Relaxed point defects in Mg2ZnS3 (Cc)

Each is one defect in a periodic cell, named by the atoms that it adds and removes. Nearby atoms may have rearranged, and its site needn't be the most stable one. Unless it was free, the lattice is the bulk crystal's, which may come from another functional.

One S vacancy (Mg16S23Zn8, charge +2), relaxed in r2SCAN:
47
Lattice="-5.6666 5.9173 6.4257 -5.6666 -5.9173 6.4257 7.9747 5.9173 6.4317" pbc="T T T"
Mg -1.145 -0.969 3.164
S -2.324 0.977 4.009
S 1.153 2.914 4.03
Mg -1.981 -2.545 6.229
Zn -1.949 4.492 6.189
Mg -2.319 0.997 6.446
Zn 4.54 4.937 6.43
Mg 1.174 2.935 6.491
S -3.47 -1.012 7.229
S -0.005 0.921 7.249
S 3.48 3.023 7.195
S -3.358 3.076 7.223
S -0.011 4.949 7.224
S 6.79 4.878 7.181
Mg -6.807 -2.988 9.599
Zn -6.713 0.963 9.633
Zn 0.01 0.961 9.582
Mg 3.446 3.016 9.622
Zn 3.44 6.869 9.643
Mg -3.345 -0.99 9.668
Mg -3.333 2.983 9.668
Mg 0.023 4.901 9.674
S 2.261 0.993 10.306
Zn -3.403 6.876 10.32
S -7.882 -0.927 10.443
S -4.534 0.996 10.414
S -7.878 2.87 10.368
S -1.047 2.871 10.439
S -1.158 6.905 10.436
S 2.345 8.791 10.404
S -1.059 -0.913 10.501
S -4.534 4.943 10.54
S 2.323 4.993 10.485
Mg 1.7 0.999 12.579
Mg -4.452 0.986 12.832
Zn 2.309 4.977 12.816
Mg 2.326 8.826 12.813
Mg -1.143 2.969 12.872
Zn -4.501 4.944 12.933
Mg -1.041 6.92 12.899
S 1.202 3.061 13.615
S -2.287 4.958 13.623
S -2.179 0.921 13.721
S -5.563 2.992 13.673
S 1.242 6.842 13.724
Mg -5.632 2.999 16.106
Mg -2.235 4.89 16.052

One S vacancy (Mg16S23Zn8, charge -2), relaxed in r2SCAN:
47
Lattice="-5.6666 5.9173 6.4257 -5.6666 -5.9173 6.4257 7.9747 5.9173 6.4317" pbc="T T T"
Mg -1.041 2.902 3.168
Mg -1.099 -1.11 3.301
S -2.298 0.932 3.969
S 1.165 2.969 4.124
Zn -2.968 5.267 6.302
Mg -5.283 -5.201 6.445
Mg -2.238 0.965 6.417
Mg -5.631 2.89 6.44
Zn -5.648 -1.012 6.47
Mg 1.044 3.062 6.524
Zn 4.579 4.938 6.463
S -3.429 -0.997 7.204
S -3.346 2.954 7.191
S -0.217 5.036 7.216
S 0.068 0.918 7.282
S 3.424 3.048 7.274
S 6.779 4.848 7.266
Zn -3.103 7.457 9.062
Mg -3.411 -0.994 9.645
Zn 0.035 0.963 9.646
Mg -3.384 3.051 9.614
Mg -0.009 4.984 9.622
Zn -6.789 0.913 9.683
Mg 3.453 2.965 9.716
Zn 3.45 6.868 9.656
S -7.866 -1.03 10.332
S -4.544 1.033 10.422
S 2.249 0.959 10.402
S -1.059 2.896 10.423
S -4.444 5.1 10.378
S 2.348 8.802 10.421
S -1.089 -0.921 10.515
S 2.312 4.99 10.51
S -1.098 6.954 10.491
S -7.92 2.786 10.603
Zn -4.465 4.974 12.713
Mg -4.556 0.988 12.868
Mg -0.975 2.884 12.86
Mg -1.127 6.922 12.887
Mg -8.017 2.676 13.181
S 1.386 2.836 13.575
S -5.58 3.08 13.603
S -2.247 4.869 13.593
S -2.214 0.924 13.708
S 1.187 6.813 13.732
Mg -5.634 2.989 16.042
Mg -2.197 4.912 16.044

One Mg vacancy (Mg15S24Zn8, charge -2), relaxed in r2SCAN:
47
Lattice="-5.6666 5.9173 6.4257 -5.6666 -5.9173 6.4257 7.9747 5.9173 6.4317" pbc="T T T"
Mg -1.127 -0.979 3.118
S -2.302 1.003 3.979
S 1.191 2.883 4.004
Mg -2.27 0.986 6.408
Mg 1.174 2.906 6.432
Zn 4.652 4.935 6.475
Zn -2.267 5.02 6.472
S -3.44 -0.989 7.206
S -3.346 3.024 7.2
S 3.465 3.021 7.226
S -0.004 4.903 7.211
S 6.805 4.967 7.176
S 0.029 0.907 7.26
Mg -6.776 -2.924 9.555
Mg -3.384 -1.001 9.639
Mg -3.382 2.999 9.632
Zn -3.352 6.875 9.579
Zn 3.451 6.876 9.646
Zn -6.805 0.966 9.651
Zn 0.114 0.958 9.66
Mg 3.41 2.929 9.688
Mg 0.041 4.915 9.656
S -4.562 0.997 10.424
S 2.246 0.991 10.42
S -7.884 2.904 10.423
S -1.083 2.882 10.411
S -1.132 6.908 10.447
S 2.345 8.805 10.417
S -7.89 -0.931 10.506
S -1.097 -0.922 10.494
S -4.497 4.995 10.501
S 2.333 5 10.507
Mg -4.509 0.988 12.866
Mg -7.972 2.875 12.874
Mg -1.004 2.9 12.87
Zn -4.487 4.942 12.86
Zn 2.26 4.907 12.907
Mg -1.094 6.9 12.89
Mg 2.287 8.937 12.873
S -5.622 3.025 13.636
S 1.24 3.017 13.618
S -2.27 4.889 13.628
S -9.032 0.912 13.727
S -2.22 0.919 13.709
S 1.211 6.878 13.72
Mg -5.631 2.998 16.081
Mg -2.252 4.982 16.099

One Mg vacancy (Mg15S24Zn8, charge -1, atomic moments summing to 0.6 μB), relaxed in r2SCAN:
47
Lattice="-5.6666 5.9173 6.4257 -5.6666 -5.9173 6.4257 7.9747 5.9173 6.4317" pbc="T T T"
Mg -1.101 -0.967 3.137
S -2.294 1.004 3.964
S 1.198 2.884 4.008
Mg -2.249 0.985 6.401
Mg -5.649 2.949 6.415
Mg 1.175 2.922 6.438
Zn 4.638 4.949 6.449
Zn -5.685 -0.967 6.456
Zn -2.28 5 6.465
S -3.435 -0.982 7.199
S -3.336 3.016 7.198
S -0.023 4.914 7.209
S 6.819 4.905 7.153
S 0.047 0.91 7.277
S 3.476 3.034 7.255
Mg -6.754 -2.934 9.564
Mg -3.394 -0.995 9.634
Mg -3.386 2.994 9.631
Zn -3.351 6.879 9.608
Zn 3.457 6.878 9.636
Zn -6.797 0.965 9.662
Zn 0.051 0.953 9.658
Mg 3.419 2.971 9.718
Mg 0.031 4.924 9.65
S -4.564 0.998 10.423
S 2.208 0.991 10.427
S -7.879 2.91 10.415
S -1.085 2.887 10.409
S 2.338 8.792 10.407
S -7.89 -0.935 10.503
S -1.105 -0.932 10.494
S -4.486 4.998 10.506
S 2.326 5.018 10.504
S -1.14 6.909 10.455
Mg -4.512 0.991 12.862
Mg -7.974 2.892 12.866
Mg -1.022 2.903 12.855
Zn -4.489 4.936 12.866
Mg -1.105 6.902 12.893
S -5.63 3.025 13.634
S 1.26 3.044 13.588
S -9.049 0.911 13.74
S -2.209 0.915 13.702
S -2.271 4.894 13.656
S 1.199 6.866 13.731
Mg -5.64 2.987 16.074
Mg -2.243 4.946 16.123

One Zn vacancy (Mg16S24Zn7, charge -2), relaxed in r2SCAN:
47
Lattice="-5.6666 5.9173 6.4257 -5.6666 -5.9173 6.4257 7.9747 5.9173 6.4317" pbc="T T T"
Mg -1.158 -0.986 3.211
S -2.311 1.008 3.991
S 1.177 2.888 4.003
Mg -2.287 0.929 6.442
Mg 1.169 2.936 6.429
Zn -2.272 4.947 6.42
Mg -2.274 -2.936 6.47
Zn 4.589 4.957 6.451
S -3.377 -1.001 7.237
S -3.356 3.022 7.204
S 3.471 3.026 7.198
S -0.048 4.917 7.189
S 6.813 4.907 7.2
S 0.053 0.934 7.285
Mg -6.801 -2.925 9.563
Mg -3.383 -0.989 9.586
Zn -6.812 0.998 9.564
Mg -3.392 2.974 9.635
Mg 0.087 4.93 9.644
Zn 3.416 6.814 9.633
Zn 0.036 0.97 9.656
Mg 3.422 3.05 9.661
Zn -3.378 6.886 9.65
S -4.573 0.994 10.426
S 2.26 0.994 10.41
S -7.899 2.898 10.45
S -1.085 2.897 10.404
S 2.319 5.005 10.434
S -1.159 6.91 10.417
S 2.345 8.809 10.417
S -7.906 -0.912 10.498
S -1.077 -0.924 10.508
S -4.509 4.99 10.501
Mg -4.504 0.976 12.846
Mg 2.266 1.048 12.88
Mg -1.021 2.927 12.868
Zn -4.503 4.953 12.878
Mg -1.038 6.906 12.884
Mg 2.282 8.762 12.879
S -5.591 3.011 13.637
S 1.199 3.01 13.638
S -2.287 4.916 13.621
S -9.038 0.914 13.716
S -2.21 0.934 13.674
S 1.176 6.841 13.73
Mg -5.625 2.985 16.076
Mg -2.221 4.923 16.066

One Zn vacancy (Mg16S24Zn7, charge -1, atomic moments summing to 0.6 μB), relaxed in r2SCAN:
47
Lattice="-5.6666 5.9173 6.4257 -5.6666 -5.9173 6.4257 7.9747 5.9173 6.4317" pbc="T T T"
Mg -1.144 -0.987 3.211
S -2.302 1.016 3.978
S 1.186 2.886 4.002
Mg -2.287 0.96 6.428
Mg -5.665 2.894 6.433
Mg 1.164 2.924 6.431
Zn -2.258 4.95 6.423
Mg -2.28 -2.968 6.454
Zn 4.577 4.95 6.452
S -3.404 -0.998 7.224
S -3.348 3.029 7.206
S 3.471 3.021 7.217
S -0.036 4.915 7.194
S 6.798 4.908 7.203
S 0.038 0.923 7.287
Mg -6.774 -2.911 9.572
Mg -3.388 -0.992 9.607
Zn -6.79 0.973 9.597
Mg -3.391 2.982 9.639
Mg 0.024 4.928 9.641
Zn 0.028 0.963 9.653
Mg 3.434 3.004 9.671
Zn -3.38 6.878 9.653
Zn 3.442 6.869 9.652
S -4.566 0.994 10.425
S 2.252 0.986 10.41
S -7.891 2.888 10.432
S -1.086 2.886 10.413
S 2.309 5.016 10.398
S -1.161 6.918 10.419
S 2.339 8.814 10.416
S -7.901 -0.918 10.494
S -1.087 -0.923 10.513
S -4.506 4.991 10.506
Mg -4.51 0.984 12.854
Mg 2.288 1.01 12.868
Mg -1.033 2.934 12.862
Zn -4.506 4.95 12.876
Mg -1.06 6.895 12.87
S -5.61 3.019 13.637
S 1.223 2.999 13.616
S -2.287 4.912 13.625
S -9.035 0.908 13.718
S -2.208 0.929 13.703
S 1.189 6.881 13.729
Mg -5.634 2.992 16.074
Mg -2.221 4.925 16.066

One interstitial S atom (Mg16S25Zn8, charge -2), relaxed in r2SCAN:
49
Lattice="-5.6666 5.9173 6.4257 -5.6666 -5.9173 6.4257 7.9747 5.9173 6.4317" pbc="T T T"
Mg -1.057 3.018 3.389
Mg -0.909 -0.71 3.535
S -2.576 1.161 3.854
S 1.327 2.927 3.947
S -0.092 0.48 5.65
Mg -2.229 -2.858 6.379
Mg -2.245 1.141 6.386
Mg 0.93 2.695 6.425
Zn -2.247 5.048 6.38
Mg -5.678 -4.871 6.6
Zn 4.483 4.915 6.574
S -3.496 3.162 6.959
S -0.018 5.018 7.027
S -3.444 -0.883 7.159
S 3.337 2.947 7.228
S 6.704 5.022 7.387
S -0.638 2.113 8.275
Mg -2.858 2.767 9.348
Mg -0.09 4.558 9.508
Mg -3.332 -0.952 9.602
Zn -6.743 1.087 9.607
Zn -3.284 6.835 9.621
Mg 3.469 3.018 9.669
Zn 3.202 6.873 9.7
S -4.091 4.701 10.118
Zn -0.036 1.141 10.236
S -4.48 1.067 10.268
S -7.893 -0.802 10.436
S -7.828 3.036 10.384
S -1.059 6.821 10.355
S 2.201 4.93 10.513
S 2.209 8.882 10.45
S -1.081 -0.931 10.623
S 2.28 1.075 10.616
S -1.124 3.004 11.139
Zn -4.303 4.728 12.499
Mg -4.524 1.052 12.705
Mg -1.155 6.876 12.796
Zn 2.284 4.992 12.874
Mg 2.155 8.98 12.89
Mg -1.123 2.952 13.458
S -5.588 3.051 13.581
S -8.989 1.04 13.667
S 1.139 6.897 13.681
S -2.359 0.872 13.794
S 1.275 3.106 13.829
S -2.38 5.023 13.809
Mg -5.7 2.991 16.024
Mg -2.293 5.003 16.223

One interstitial S atom (Mg16S25Zn8, charge -1, atomic moments summing to 0.7 μB), relaxed in r2SCAN:
49
Lattice="-5.6666 5.9173 6.4257 -5.6666 -5.9173 6.4257 7.9747 5.9173 6.4317" pbc="T T T"
Mg -1.068 3.054 3.317
Mg -0.982 -0.834 3.399
S -2.46 1.108 3.841
S 1.272 2.97 3.98
S 0.024 0.544 5.889
Mg -2.336 1.067 6.31
Mg -2.249 -2.909 6.411
Zn -2.267 5.04 6.409
Mg 0.957 2.785 6.486
Mg -5.676 -4.89 6.577
Zn 4.477 4.918 6.581
S -3.494 3.139 6.968
S -3.461 -0.929 7.162
S -0.056 4.977 7.172
S 3.322 2.99 7.277
S 6.706 4.994 7.335
S -0.709 1.725 8.153
Mg -2.968 2.787 9.335
Mg -3.324 -0.938 9.602
Zn -6.741 1.072 9.616
Mg -0.002 4.918 9.643
Zn 3.308 6.925 9.645
Mg 3.454 3.033 9.705
Zn -3.352 6.891 9.664
Zn 0.022 1.058 10.179
S -4.206 4.762 10.183
S -4.493 1.061 10.317
S -7.848 2.993 10.415
S -1.13 6.956 10.43
S 2.257 8.874 10.429
S -7.874 -0.807 10.472
S 2.286 5.017 10.524
S 2.299 1.051 10.588
S -1.091 -0.932 10.657
S -1.041 3.072 10.854
Zn -4.306 4.66 12.572
Mg -4.548 0.996 12.755
Zn 2.28 5.001 12.883
Mg -1.171 6.93 12.863
Mg 2.159 8.95 12.864
Mg -1.108 2.973 13.211
S -5.604 3.015 13.606
S -2.321 0.923 13.736
S -9.013 1.009 13.715
S 1.137 6.891 13.697
S 1.245 3.093 13.753
S -2.337 4.987 13.762
Mg -5.672 3.046 16.046
Mg -2.247 4.983 16.187

One interstitial Zn atom (Mg16S24Zn9, charge +1, atomic moments summing to 0.6 μB), relaxed in r2SCAN:
49
Lattice="-5.6666 5.9173 6.4257 -5.6666 -5.9173 6.4257 7.9747 5.9173 6.4317" pbc="T T T"
Mg -1.191 -1.019 3.217
S -2.324 0.976 3.977
S 1.163 2.872 4.002
Mg -2.226 0.913 6.4
Mg 1.158 2.893 6.438
Zn -2.124 4.95 6.357
Zn 4.438 4.948 6.358
S 6.719 4.917 7.129
S -3.467 -1.012 7.192
S -3.319 3.011 7.204
S 3.454 3.009 7.198
S -0.002 4.897 7.222
S 0.033 0.906 7.301
Zn -4.577 4.927 8.078
Mg -6.8 -2.957 9.635
Mg -3.405 -1.019 9.624
Zn -6.791 0.953 9.647
Mg 3.423 2.98 9.625
Zn 3.426 6.853 9.645
Zn 0.018 0.951 9.652
Mg -3.351 2.887 9.733
Mg 0.032 4.896 9.658
Zn -3.326 6.926 9.766
S -4.589 0.948 10.431
S 2.248 0.978 10.38
S -7.913 2.862 10.407
S -1.061 2.868 10.448
S -1.13 6.889 10.436
S 2.332 8.783 10.409
S -7.9 -0.94 10.482
S -1.114 -0.933 10.451
S 2.322 4.978 10.501
S -4.477 4.972 10.584
Mg 2.241 1.057 12.774
Mg -7.891 2.977 12.824
Zn 2.294 4.948 12.849
Mg 2.266 8.764 12.81
Mg -4.517 0.979 12.866
Mg -1.102 2.905 12.88
Mg -1.107 6.893 12.876
Zn -4.465 4.933 13.013
S -5.619 3.007 13.644
S 1.202 3.037 13.644
S -9.016 0.92 13.701
S -2.235 0.915 13.719
S -2.245 4.902 13.668
S 1.186 6.814 13.73
Mg -5.644 2.978 16.074
Mg -2.229 4.901 16.088

S in place of one Mg atom (Mg15S25Zn8, charge +2), loosely relaxed in r2SCAN:
48
Lattice="-5.6666 5.9173 6.4257 -5.6666 -5.9173 6.4257 7.9747 5.9173 6.4317" pbc="T T T"
Mg -1.087 2.963 3.232
Mg -1.063 -0.92 3.269
S -2.315 1.006 3.976
S 1.205 2.849 3.973
Zn 4.365 5.013 6.348
Zn -5.577 -0.914 6.38
Mg -2.214 0.987 6.425
Mg -5.554 2.844 6.372
Mg 1.223 2.914 6.409
Zn -2.145 4.887 6.401
S 6.826 5.124 7.041
S -3.407 -1.019 7.161
S -3.314 3.027 7.201
S 3.538 3.034 7.245
S 0.041 4.888 7.179
S 0.093 0.933 7.328
Mg -3.422 -1.024 9.596
Zn -6.721 0.954 9.64
Zn -0.243 0.971 9.612
Mg -3.392 2.995 9.634
Mg 0.031 4.932 9.6
Zn -3.333 6.861 9.648
Mg 3.512 3.07 9.678
Zn 3.443 6.871 9.656
S -7.824 2.911 10.339
S -4.527 0.984 10.397
S -1.089 2.924 10.433
S -1.134 6.898 10.414
S 2.317 8.787 10.415
S -1.119 -0.961 10.477
S -7.853 -0.924 10.469
S -4.461 5.006 10.516
S 2.319 4.994 10.49
S 2.164 0.95 10.661
Mg -4.532 0.993 12.827
S 2.227 0.953 12.791
Mg -7.86 2.937 12.792
Mg -1.22 2.968 12.845
Mg -1.062 6.906 12.838
Zn -4.488 4.955 12.883
S -5.586 3.04 13.614
S 1.147 3.033 13.568
S -8.845 0.869 13.712
S -2.238 0.951 13.728
S -2.283 4.983 13.711
S 1.232 6.827 13.709
Mg -5.645 2.958 16.031
Mg -2.157 4.825 16.122

S in place of one Mg atom (Mg15S25Zn8, charge +4), loosely relaxed in r2SCAN:
48
Lattice="-5.6666 5.9173 6.4257 -5.6666 -5.9173 6.4257 7.9747 5.9173 6.4317" pbc="T T T"
Mg -1.061 -0.915 3.31
Mg -1.078 2.885 3.275
S -2.344 0.985 3.995
S 1.171 2.926 4.065
Zn -2.126 4.649 6.216
Mg -2.223 -2.887 6.269
Zn -5.432 -0.677 6.265
Zn 4.187 4.992 6.329
S -5.599 -4.941 6.404
Mg -2.165 0.977 6.443
Mg -5.55 2.837 6.362
Mg 1.155 2.987 6.514
S 6.988 5.246 7.068
S -3.395 -1.002 7.184
S -3.323 3.001 7.213
S -0.091 4.983 7.181
S 3.5 3.012 7.251
S 0.131 0.927 7.365
Mg -3.407 -0.998 9.62
Zn -6.674 0.948 9.614
Zn -0.343 0.964 9.594
Mg -0.026 4.954 9.604
Mg -3.367 3.012 9.654
Mg 3.536 3.119 9.666
Zn 3.418 6.885 9.66
Zn -3.423 6.898 10.128
S -7.809 2.893 10.289
S -7.838 -0.952 10.376
S -4.513 1.004 10.393
S -1.064 2.926 10.443
S -1.187 6.916 10.41
S 2.287 8.781 10.42
S -1.111 -0.961 10.512
S 2.28 5.004 10.456
S -4.487 4.968 10.591
S 2.27 0.969 10.78
Mg -4.559 1.033 12.814
Mg -1.204 2.884 12.827
Mg -1.086 6.885 12.844
Zn -4.495 4.895 12.965
S -9.384 0.9 13.539
S 1.422 2.703 13.488
S -5.683 3.014 13.633
S -2.27 0.941 13.745
S -2.252 4.914 13.692
S 1.218 6.819 13.69
Mg -5.671 2.965 16.044
Mg -2.164 4.78 16.1

S in place of one Mg atom (Mg15S25Zn8, charge -2), loosely relaxed in r2SCAN:
48
Lattice="-5.6666 5.9173 6.4257 -5.6666 -5.9173 6.4257 7.9747 5.9173 6.4317" pbc="T T T"
Mg -1.077 -0.907 3.122
S -2.342 1.008 3.977
S 1.201 2.828 4.074
Mg -2.379 0.979 6.385
Zn -5.735 -1.02 6.51
Mg 1.213 2.856 6.523
Mg -5.703 3.044 6.466
Zn 4.64 4.934 6.549
Zn -2.195 4.981 6.48
S -3.463 -1.025 7.228
S -0.102 0.888 7.202
S -3.367 3.04 7.224
S 6.807 5.004 7.184
S 3.526 3.024 7.287
S 0.041 4.865 7.264
Mg -6.744 -2.967 9.586
Zn -0.37 0.944 9.613
S 1.884 1.041 9.597
Mg -3.454 -1.056 9.66
Zn -6.77 0.98 9.684
Mg -3.459 3.025 9.655
Mg 0.065 4.882 9.697
Zn -3.283 6.871 9.662
Zn 3.409 6.898 9.678
Mg 3.522 2.92 9.806
S -7.744 2.973 10.429
S 2.357 8.864 10.45
S -7.771 -0.964 10.528
S -4.538 0.982 10.453
S -1.19 2.926 10.476
S 2.353 4.98 10.546
S -1.067 6.901 10.496
S -1.194 -0.983 10.552
S -4.481 5.034 10.553
S 3.037 1.03 11.386
Mg -4.516 0.971 12.896
Mg -7.93 2.886 12.866
Mg -1.044 2.906 12.939
Zn -4.467 4.949 12.925
Mg -1.066 6.896 12.937
S -5.594 3.025 13.672
S 1.206 3.019 13.655
S -2.243 4.897 13.694
S -8.881 0.899 13.805
S -2.242 0.915 13.75
S 1.238 6.884 13.755
Mg -5.613 3.011 16.106
Mg -2.169 5.054 16.231

S in place of one Mg atom (Mg15S25Zn8, charge -4), relaxed in r2SCAN:
48
Lattice="-5.6666 5.9173 6.4257 -5.6666 -5.9173 6.4257 7.9747 5.9173 6.4317" pbc="T T T"
Mg -1.186 -0.443 3.075
S 1.18 2.82 4.192
S -2.457 0.587 4.731
Mg -2.326 -2.833 6.409
Mg 1.139 2.922 6.547
Zn 4.539 4.873 6.48
Zn -2.31 5.078 6.468
Mg -2.227 1.023 6.94
S 6.797 4.815 7.111
S -3.405 3.127 7.33
S 3.446 2.967 7.369
S -0.107 4.878 7.394
S -3.523 -0.996 7.498
S 0.141 0.864 7.457
Zn 4.1 7.177 9.411
Zn -6.934 1.018 9.737
Mg -3.525 3.01 9.736
Zn -3.332 6.975 9.741
Mg 0.132 8.807 9.654
Zn 0.086 0.851 9.804
Mg -3.506 -1.084 9.889
Mg 3.278 3.096 9.93
Mg 0.231 4.72 9.953
S 2.582 5.45 10.1
S 2.465 8.822 10.335
S 2.319 0.835 10.448
S -1.225 2.727 10.358
S -7.931 3.017 10.406
S -1.09 -1.077 10.511
S -4.676 1.001 10.479
S -4.54 5.065 10.514
S -1.067 6.821 10.474
S -7.857 -0.889 10.599
S 1.398 3.456 12.065
Zn 2.587 5.331 12.518
Mg 2.371 8.829 12.767
Mg -4.645 0.912 12.905
Mg -0.823 2.79 12.92
Zn -4.467 4.943 12.866
Mg -1.093 6.901 12.911
Mg 2.043 1.209 12.997
S -2.324 0.874 13.424
S -5.65 3.031 13.64
S -2.208 4.827 13.584
S 1.223 6.893 13.709
S -9.128 1.054 13.773
S 0.513 1.943 14.807
Mg -2.061 4.899 16.053

S in place of one Mg atom (Mg15S25Zn8, charge +3, atomic moments summing to 0.7 μB), relaxed in r2SCAN:
48
Lattice="-5.6666 5.9173 6.4257 -5.6666 -5.9173 6.4257 7.9747 5.9173 6.4317" pbc="T T T"
Mg -1.06 -0.917 3.235
Mg -1.097 2.958 3.277
S -2.307 0.988 3.98
S 1.182 2.912 4.063
S -5.565 -5.06 6.329
Mg -2.269 -2.918 6.29
Mg -5.514 2.799 6.319
Zn -2.17 4.723 6.269
Zn 4.339 5.011 6.339
Zn -5.599 -0.855 6.386
Mg -2.185 0.943 6.432
Mg 1.158 2.996 6.509
S 7.013 5.078 7.006
S -3.431 -1.015 7.181
S -3.301 2.978 7.208
S 3.506 3.054 7.246
S -0.086 4.982 7.204
S 0.11 0.939 7.366
Mg -3.392 -1.004 9.612
Zn -6.695 0.983 9.623
Mg -3.347 2.974 9.646
Mg 0.011 4.93 9.632
Zn 3.453 6.839 9.644
Zn -0.183 0.956 9.655
Mg 3.506 3.077 9.67
Zn -3.406 6.878 10.168
S -7.826 2.921 10.303
S -7.854 -0.903 10.422
S -4.521 0.989 10.404
S -1.053 2.904 10.446
S -1.166 6.905 10.426
S 2.32 8.752 10.372
S -1.093 -0.964 10.492
S 2.306 4.991 10.492
S 2.298 0.873 10.644
S -4.49 4.944 10.562
Mg -4.537 1.019 12.827
Mg -1.201 2.965 12.851
Zn -4.55 4.91 12.944
Mg -1.086 6.92 12.868
S -9.315 0.783 13.438
S -5.698 3.003 13.625
S -2.233 0.944 13.722
S 1.101 3.289 13.696
S -2.32 4.972 13.668
S 1.203 6.879 13.709
Mg -5.654 2.958 16.042
Mg -2.141 4.764 16.054

S in place of one Mg atom (Mg15S25Zn8, charge +1, atomic moments summing to 0.7 μB), loosely relaxed in r2SCAN:
48
Lattice="-5.6666 5.9173 6.4257 -5.6666 -5.9173 6.4257 7.9747 5.9173 6.4317" pbc="T T T"
Mg -1.06 -0.913 3.206
S -2.292 1.019 3.95
S 1.208 2.882 4.028
Mg -5.513 2.834 6.336
Mg -2.22 1.017 6.399
Mg 1.193 2.929 6.447
Zn 4.365 4.951 6.352
Zn -5.638 -0.911 6.454
Zn -2.173 5.024 6.481
S 6.77 4.931 6.951
S -3.416 -0.953 7.169
S -3.287 3.07 7.194
S 0.046 4.922 7.216
S 0.069 0.925 7.299
S 3.495 3.001 7.284
Mg -3.443 -1.006 9.594
Zn -0.182 0.928 9.608
Mg -3.364 3.002 9.629
Mg 0.043 4.926 9.64
Zn 3.466 6.81 9.63
Mg -6.748 -2.884 9.682
Zn -6.743 0.998 9.662
Mg 3.472 3.003 9.723
Zn -3.315 6.908 9.667
S -4.534 1.011 10.407
S -1.062 2.888 10.432
S -7.845 2.952 10.365
S 2.351 8.739 10.373
S -1.148 -0.988 10.465
S -7.865 -0.867 10.537
S 2.126 0.779 10.465
S -4.459 5.017 10.481
S 2.329 4.969 10.526
S -1.11 6.902 10.456
S 2.105 0.687 12.581
Mg -4.509 1.009 12.839
Mg -7.877 2.981 12.83
Zn -4.489 4.961 12.844
Mg -1.103 2.964 12.864
Mg -1.053 6.906 12.872
S -5.576 3.056 13.609
S -2.203 0.934 13.702
S 1.135 3.216 13.71
S -2.287 4.959 13.654
S 1.233 6.911 13.736
S -8.845 0.979 13.784
Mg -5.632 2.95 16.03
Mg -2.108 4.763 16.051

S in place of one Mg atom (Mg15S25Zn8, charge -1, atomic moments summing to 0.6 μB), loosely relaxed in r2SCAN:
48
Lattice="-5.6666 5.9173 6.4257 -5.6666 -5.9173 6.4257 7.9747 5.9173 6.4317" pbc="T T T"
Mg -1.098 -0.941 3.136
S -2.324 1.009 3.971
S 1.181 2.857 4.036
Mg -2.323 0.984 6.388
Zn -5.701 -0.997 6.494
Mg 1.195 2.899 6.469
Mg -5.695 3.009 6.473
Zn 4.633 4.944 6.511
Zn -2.212 4.968 6.493
S -3.447 -1.004 7.216
S -0.026 0.905 7.236
S -3.355 3.028 7.215
S 3.493 3.031 7.248
S 0.025 4.884 7.24
S 6.796 4.971 7.189
S -3.193 6.821 7.418
Mg -6.766 -2.948 9.577
Mg -3.431 -1.03 9.648
Zn -0.278 0.94 9.563
Mg -3.429 3.006 9.646
Zn -6.783 0.974 9.667
Mg 3.499 3.047 9.723
Mg 0.043 4.915 9.672
Zn -3.323 6.862 9.706
Zn 3.434 6.894 9.659
Mg 0.024 8.898 9.669
S 2.075 1.048 9.858
S -4.559 0.985 10.441
S -7.821 2.929 10.43
S -1.129 2.902 10.439
S -1.148 -0.958 10.524
S -7.866 -0.929 10.524
S -4.495 5.001 10.546
S 2.328 5.016 10.541
S -1.109 6.897 10.507
S 2.326 8.815 10.457
S 3.002 1.09 11.761
Mg -4.514 0.981 12.882
Mg -7.94 2.898 12.874
Mg -1.041 2.894 12.897
Zn -4.487 4.925 12.903
Mg -1.077 6.898 12.94
S 1.237 3.004 13.61
S -2.228 0.916 13.732
S -5.606 3.022 13.663
S -2.263 4.887 13.667
S 1.226 6.861 13.751
Mg -2.211 4.92 16.153

S in place of one Mg atom (Mg15S25Zn8, charge -3, atomic moments summing to 0.7 μB), relaxed in r2SCAN:
48
Lattice="-5.6666 5.9173 6.4257 -5.6666 -5.9173 6.4257 7.9747 5.9173 6.4317" pbc="T T T"
Mg -1.196 -0.95 3.272
S 1.236 2.853 4.149
S -2.214 0.999 4.151
Mg -2.323 -2.963 6.509
Mg -2.213 1.046 6.508
Mg 1.153 2.928 6.509
Zn 4.521 4.886 6.526
Zn -2.283 5.048 6.498
S 6.755 4.876 7.243
S -3.431 -0.921 7.3
S -3.392 3.062 7.253
S 0.079 0.87 7.371
S 3.433 2.991 7.416
S -0.065 4.886 7.395
S -7.18 -3.413 8.197
Zn 3.794 7.14 9.445
Zn 0.05 0.856 9.742
Mg -3.473 2.943 9.671
Mg 0.061 8.822 9.701
Mg -3.47 -1.068 9.75
Zn -6.891 0.936 9.773
Zn -3.373 6.924 9.787
Mg 0.19 4.759 9.926
Mg 3.234 3.03 9.967
S 2.562 5.392 10.226
S -1.201 2.747 10.368
S 2.386 8.843 10.4
S 2.267 0.793 10.454
S -4.636 0.968 10.491
S -7.976 2.916 10.507
S -4.52 4.961 10.549
S -1.095 6.817 10.515
S -1.115 -1.038 10.557
S -7.868 -0.916 10.64
S 1.435 3.406 12.078
Zn 2.486 5.305 12.645
Mg 2.316 8.883 12.833
Mg -4.581 0.917 12.932
Mg -0.87 2.887 12.889
Zn -4.48 4.916 12.907
Mg -1.123 6.918 12.949
Mg 2.102 1.173 13.046
S -2.242 0.946 13.556
S -2.241 4.857 13.62
S -5.648 2.997 13.686
S -9.122 0.979 13.829
S 1.197 6.912 13.776
Mg -2.067 4.88 16.079
